Relaxed structures: Cs2Cd2SPo2

A uniaxial stress strained Cs2Cd2SPo2 along [001]. Positive strain is tensile. Indices refer to the conventional cell of the ordered crystal (C2/m). The atoms and the rest of the lattice relaxed, so that the only stress is the imposed one.

Cs2Cd2SPo2 (C2/m), +1% uniaxial strain along [001], relaxed in HSE06:
{"group": "C2/m", "cell": {"a": 15.048, "b": 4.773, "c": 9.298, "beta": 122.04}, "sites": [["Cd", "4i", 0.1849, 0, 0.068], ["Cs", "4i", 0.0551, 0.5, 0.3042], ["Po", "4i", 0.1891, 0, 0.7459], ["S", "2a", 0, 0, 0]]}

Cs2Cd2SPo2 (C2/m), +1% uniaxial strain along [001], relaxed in PBEsol:
{"group": "C2/m", "cell": {"a": 14.774, "b": 4.703, "c": 9.137, "beta": 122.56}, "sites": [["Cd", "4i", 0.1872, 0, 0.0692], ["Cs", "4i", 0.0552, 0.5, 0.3032], ["Po", "4i", 0.1843, 0, 0.7382], ["S", "2a", 0, 0, 0]]}

Cs2Cd2SPo2 (C2/m), +1% uniaxial strain along [001], relaxed in r2SCAN:
{"group": "C2/m", "cell": {"a": 15.002, "b": 4.772, "c": 9.265, "beta": 122.13}, "sites": [["Cd", "4i", 0.1854, 0, 0.0683], ["Cs", "4i", 0.0549, 0.5, 0.3056], ["Po", "4i", 0.1883, 0, 0.7434], ["S", "2a", 0, 0, 0]]}

Cs2Cd2SPo2 (C2/m), +2% uniaxial strain along [001], relaxed in HSE06:
{"group": "C2/m", "cell": {"a": 15.053, "b": 4.767, "c": 9.39, "beta": 122.44}, "sites": [["Cd", "4i", 0.1852, 0, 0.0676], ["Cs", "4i", 0.056, 0.5, 0.3031], ["Po", "4i", 0.1878, 0, 0.7468], ["S", "2a", 0, 0, 0]]}

Cs2Cd2SPo2 (C2/m), +2% uniaxial strain along [001], relaxed in PBEsol:
{"group": "C2/m", "cell": {"a": 14.773, "b": 4.698, "c": 9.227, "beta": 123.07}, "sites": [["Cd", "4i", 0.1877, 0, 0.0689], ["Cs", "4i", 0.0564, 0.5, 0.3021], ["Po", "4i", 0.1825, 0, 0.7387], ["S", "2a", 0, 0, 0]]}

Cs2Cd2SPo2 (C2/m), +2% uniaxial strain along [001], relaxed in r2SCAN:
{"group": "C2/m", "cell": {"a": 15.006, "b": 4.763, "c": 9.357, "beta": 122.48}, "sites": [["Cd", "4i", 0.1857, 0, 0.068], ["Cs", "4i", 0.0556, 0.5, 0.3048], ["Po", "4i", 0.1871, 0, 0.7443], ["S", "2a", 0, 0, 0]]}

Cs2Cd2SPo2 (C2/m), +3% uniaxial strain along [001], relaxed in HSE06:
{"group": "C2/m", "cell": {"a": 15.054, "b": 4.761, "c": 9.482, "beta": 122.78}, "sites": [["Cd", "4i", 0.1856, 0, 0.0673], ["Cs", "4i", 0.0568, 0.5, 0.302], ["Po", "4i", 0.1867, 0, 0.7478], ["S", "2a", 0, 0, 0]]}

Cs2Cd2SPo2 (C2/m), +3% uniaxial strain along [001], relaxed in PBEsol:
{"group": "C2/m", "cell": {"a": 14.775, "b": 4.691, "c": 9.318, "beta": 123.46}, "sites": [["Cd", "4i", 0.1881, 0, 0.0685], ["Cs", "4i", 0.0573, 0.5, 0.301], ["Po", "4i", 0.1812, 0, 0.7395], ["S", "2a", 0, 0, 0]]}

Cs2Cd2SPo2 (C2/m), +3% uniaxial strain along [001], relaxed in r2SCAN:
{"group": "C2/m", "cell": {"a": 15.013, "b": 4.757, "c": 9.449, "beta": 122.86}, "sites": [["Cd", "4i", 0.1859, 0, 0.0676], ["Cs", "4i", 0.0565, 0.5, 0.3039], ["Po", "4i", 0.1859, 0, 0.7452], ["S", "2a", 0, 0, 0]]}

Cs2Cd2SPo2 (C2/m), +3% uniaxial strain along [001], other dimensions held, relaxed in HSE06:
{"group": "C2/m", "cell": {"a": 15.188, "b": 4.781, "c": 9.482, "beta": 122.44}, "sites": [["Cd", "4i", 0.1841, 0, 0.0663], ["Cs", "4i", 0.0552, 0.5, 0.2998], ["Po", "4i", 0.1898, 0, 0.7507], ["S", "2a", 0, 0, 0]]}

Cs2Cd2SPo2 (C2/m), +3% uniaxial strain along [001], other dimensions held, relaxed in PBEsol:
{"group": "C2/m", "cell": {"a": 14.891, "b": 4.711, "c": 9.318, "beta": 122.96}, "sites": [["Cd", "4i", 0.1865, 0, 0.0678], ["Cs", "4i", 0.0555, 0.5, 0.2998], ["Po", "4i", 0.1845, 0, 0.7429], ["S", "2a", 0, 0, 0]]}

Cs2Cd2SPo2 (C2/m), +3% uniaxial strain along [001], other dimensions held, relaxed in r2SCAN:
{"group": "C2/m", "cell": {"a": 15.119, "b": 4.779, "c": 9.449, "beta": 122.56}, "sites": [["Cd", "4i", 0.1847, 0, 0.0671], ["Cs", "4i", 0.0553, 0.5, 0.3029], ["Po", "4i", 0.1883, 0, 0.7478], ["S", "2a", 0, 0, 0]]}
